Relaxed surfaces of AgRhSb2Mg2 (I-42d)

Miller indices refer to the conventional cell with roughly a = 6.4 Å, c = 12.7 Å. A slab's termination, or an adsorbate's site, needn't be the most stable one. Unless it was free, the lattice is the bulk crystal's, which may come from another functional.

A (110) slab with CO added as an adsorbate (Ag4CMg8ORh4Sb8), relaxed in RPBE with the first 12 atoms held:
26
Lattice="7.8685 0 0 -2.456 7.4753 0 0 0 21.5221" pbc="T T F"
Sb 2.938 6.649 5.605
Ag 2.483 3.858 5.812
Mg 2.448 0.938 6.237
Sb -0.09 2.647 6.153
Rh 7.743 0.056 6.44
Mg 5.184 4.808 6.389
Ag 1.749 7.343 8.109
Sb 4.096 2.853 8.382
Rh -1.155 3.731 8.366
Mg 1.456 4.525 8.364
Sb -1.105 6.448 8.358
Mg 6.722 1 8.614
Mg 2.891 0.922 10.645
Sb 0.187 2.896 10.63
Rh 2.774 3.7 10.638
Mg 5.363 4.544 10.6
Sb 2.899 6.456 10.675
Ag -2.179 7.372 10.823
Mg 1.37 4.848 12.685
Mg 6.643 1.066 12.838
Sb 3.937 2.698 12.859
Rh 1.77 7.472 13.019
Ag 6.439 4.086 13.115
Sb -0.903 6.856 13.299
C 2.578 6.75 14.547
O 3.018 6.354 15.558

A (112) slab with CO added as an adsorbate (Ag4CMg8ORh4Sb8), relaxed in RPBE with the first 12 atoms held:
26
Lattice="7.8685 0 0 0 9.229 0 0 0 20.1315" pbc="T T F"
Sb 6.635 2.452 6.075
Sb 2.7 9.085 6.075
Sb 2.562 4.762 6.159
Sb 6.497 6.774 6.159
Ag 0 0 6.966
Ag 3.934 2.307 6.966
Rh 0 4.615 6.966
Rh 3.934 6.922 6.966
Mg 1.259 2.361 7.944
Mg 5.257 4.669 7.856
Mg 1.322 6.868 7.856
Mg 5.193 9.175 7.944
Sb 7.863 4.541 9.691
Sb 3.933 7 9.689
Sb 7.795 0.051 9.917
Sb 3.866 2.259 9.927
Rh 5.176 0.016 10.563
Ag 5.217 4.642 10.805
Ag 1.25 6.909 10.798
Rh 1.241 2.301 10.989
Mg 2.633 0.029 11.432
Mg 6.486 2.233 11.44
Mg 2.538 4.569 11.455
Mg 6.423 7.061 11.487
C 1.215 2.32 12.851
O 1.207 2.307 14.03
